Relaxed surfaces of YFe5 (P6/mmm)

Miller indices refer to the conventional cell with roughly a = 5.1 Å, c = 3.9 Å. A slab's termination, or an adsorbate's site, needn't be the most stable one. Unless it was free, the lattice is the bulk crystal's, which may come from another functional.

A (0001) slab (15 Fe and 3 Y atoms, net moment 38.5 μB), relaxed in r2SCAN with the first 9 atoms held:
18
Lattice="5.1319 0 0 -2.566 4.4444 0 0 0 25.1224" pbc="T T F"
Fe 2.566 0 6.424
Fe -1.283 2.222 6.424
Fe 1.283 2.222 6.424
Fe 2.566 1.481 8.318
Fe 0 2.963 8.318
Y 0 0 8.378
Fe 2.566 0 10.329
Fe -1.283 2.222 10.329
Fe 1.283 2.222 10.329
Y 0 0 12.254
Fe 2.566 1.481 12.295
Fe 0 2.963 12.295
Fe 2.566 0 14.272
Fe -1.283 2.222 14.272
Fe 1.283 2.222 14.272
Y 0 0 15.907
Fe 2.566 1.481 16.154
Fe 0 2.963 16.154

A (0001) slab with O added as an adsorbate (45 Fe, 1 O and 9 Y atoms, net moment 115.8 μB), relaxed in r2SCAN with the first 27 atoms held:
55
Lattice="0 8.8888 0 -7.6979 4.4444 0 0 0 25.1224" pbc="T T F"
Fe -3.849 2.222 6.424
Fe -1.283 2.222 6.424
Fe -5.132 4.444 6.424
Fe 0 4.444 6.424
Fe -6.415 6.667 6.424
Fe -3.849 6.667 6.424
Fe -1.283 6.667 6.424
Fe -2.566 8.889 6.424
Fe -6.415 11.111 6.424
Fe -2.566 1.481 8.318
Fe -5.132 2.963 8.318
Fe 0 2.963 8.318
Fe -5.132 5.926 8.318
Fe 0 5.926 8.318
Fe -2.566 7.407 8.318
Y 0 0 8.378
Y -2.566 4.444 8.378
Y -5.132 8.889 8.378
Fe -3.849 2.222 10.329
Fe -1.283 2.222 10.329
Fe -5.132 4.444 10.329
Fe 0 4.444 10.329
Fe -6.415 6.667 10.329
Fe -3.849 6.667 10.329
Fe -1.283 6.667 10.329
Fe -2.566 8.889 10.329
Fe -6.415 11.111 10.329
Y -2.566 4.445 12.24
Fe -5.152 5.914 12.292
Fe -7.691 7.396 12.286
Fe -2.546 7.418 12.292
Y -5.131 8.887 12.268
Fe -7.696 10.375 12.297
Fe -2.56 10.359 12.286
Fe -5.137 11.853 12.297
Y -7.697 13.332 12.288
Fe -1.301 2.253 14.22
Fe -3.852 6.672 14.221
Fe -5.138 4.446 14.291
Fe -6.418 6.679 14.301
Fe -1.281 6.672 14.291
Fe -7.683 8.88 14.261
Fe -2.576 8.898 14.301
Fe -6.413 11.108 14.305
Fe -3.849 11.093 14.261
Y -2.57 4.452 15.856
Y -5.131 8.887 15.942
Y -7.695 13.328 16.069
Fe -4.971 2.895 16.193
Fe -0.021 5.752 16.193
Fe -4.971 6.004 16.192
Fe -2.715 7.307 16.192
Fe -2.54 1.56 16.264
Fe -0.081 2.98 16.264
O -0.909 1.574 17.228

A (0001) slab with O added as an adsorbate (45 Fe, 1 O and 9 Y atoms, net moment 115.5 μB), relaxed in r2SCAN with the first 27 atoms held:
55
Lattice="0 8.8888 0 -7.6979 4.4444 0 0 0 25.1224" pbc="T T F"
Fe -3.849 2.222 6.424
Fe -1.283 2.222 6.424
Fe -5.132 4.444 6.424
Fe 0 4.444 6.424
Fe -6.415 6.667 6.424
Fe -3.849 6.667 6.424
Fe -1.283 6.667 6.424
Fe -2.566 8.889 6.424
Fe -6.415 11.111 6.424
Fe -2.566 1.481 8.318
Fe -5.132 2.963 8.318
Fe 0 2.963 8.318
Fe -5.132 5.926 8.318
Fe 0 5.926 8.318
Fe -2.566 7.407 8.318
Y 0 0 8.378
Y -2.566 4.444 8.378
Y -5.132 8.889 8.378
Fe -3.849 2.222 10.329
Fe -1.283 2.222 10.329
Fe -5.132 4.444 10.329
Fe 0 4.444 10.329
Fe -6.415 6.667 10.329
Fe -3.849 6.667 10.329
Fe -1.283 6.667 10.329
Fe -2.566 8.889 10.329
Fe -6.415 11.111 10.329
Fe -2.563 1.487 12.29
Fe -5.129 2.968 12.29
Fe -0.003 2.958 12.29
Y -2.565 4.446 12.283
Fe -5.135 5.92 12.29
Fe -2.568 7.409 12.289
Y -5.132 8.889 12.268
Y -0.001 8.887 12.283
Fe -7.696 10.369 12.289
Fe -1.283 6.667 14.222
Fe -3.842 2.235 14.274
Fe -1.283 2.222 14.263
Fe -5.132 4.444 14.263
Fe -6.422 6.654 14.274
Fe -3.86 6.669 14.274
Fe -7.691 8.88 14.274
Fe -2.573 8.897 14.274
Fe -6.404 11.109 14.274
Y -5.132 8.889 15.909
Y -2.518 4.528 16.103
Y -0.048 8.805 16.103
Fe -2.58 1.541 16.156
Fe -5.073 2.981 16.156
Fe -5.191 5.908 16.156
Fe -7.684 7.347 16.156
Fe -2.571 7.41 16.197
Fe -7.693 10.367 16.197
O -1.283 6.667 17.297

A (0001) slab (45 Fe and 9 Y atoms, net moment 115.1 μB), relaxed in r2SCAN with the first 27 atoms held:
54
Lattice="0 8.8888 0 -7.6979 4.4444 0 0 0 25.1224" pbc="T T F"
Fe -3.849 2.222 6.424
Fe -1.283 2.222 6.424
Fe -5.132 4.444 6.424
Fe 0 4.444 6.424
Fe -6.415 6.667 6.424
Fe -3.849 6.667 6.424
Fe -1.283 6.667 6.424
Fe -2.566 8.889 6.424
Fe -6.415 11.111 6.424
Fe -2.566 1.481 8.318
Fe -5.132 2.963 8.318
Fe 0 2.963 8.318
Fe -5.132 5.926 8.318
Fe 0 5.926 8.318
Fe -2.566 7.407 8.318
Y 0 0 8.378
Y -2.566 4.444 8.378
Y -5.132 8.889 8.378
Fe -3.849 2.222 10.329
Fe -1.283 2.222 10.329
Fe -5.132 4.444 10.329
Fe 0 4.444 10.329
Fe -6.415 6.667 10.329
Fe -3.849 6.667 10.329
Fe -1.283 6.667 10.329
Fe -2.566 8.889 10.329
Fe -6.415 11.111 10.329
Y -2.566 4.444 12.243
Y -5.132 8.888 12.243
Y 0 -0.001 12.277
Fe -2.549 1.472 12.295
Fe 0 2.943 12.295
Fe -5.147 2.971 12.292
Fe -5.149 5.916 12.294
Fe 0 5.943 12.292
Fe -2.549 7.417 12.294
Fe -3.849 2.221 14.231
Fe 0.001 4.444 14.231
Fe -3.849 6.667 14.232
Fe -1.278 2.214 14.299
Fe -5.137 4.443 14.293
Fe -6.418 6.66 14.299
Fe -1.279 6.67 14.293
Fe -2.559 8.888 14.3
Fe -6.416 11.113 14.293
Y -2.567 4.446 15.883
Y -5.132 8.888 15.89
Y -7.693 13.325 15.901
Fe 0.001 5.759 16.209
Fe -4.991 6.003 16.21
Fe -2.703 7.324 16.21
Fe -7.697 7.564 16.21
Fe -2.702 10.448 16.211
Fe -4.988 11.768 16.209
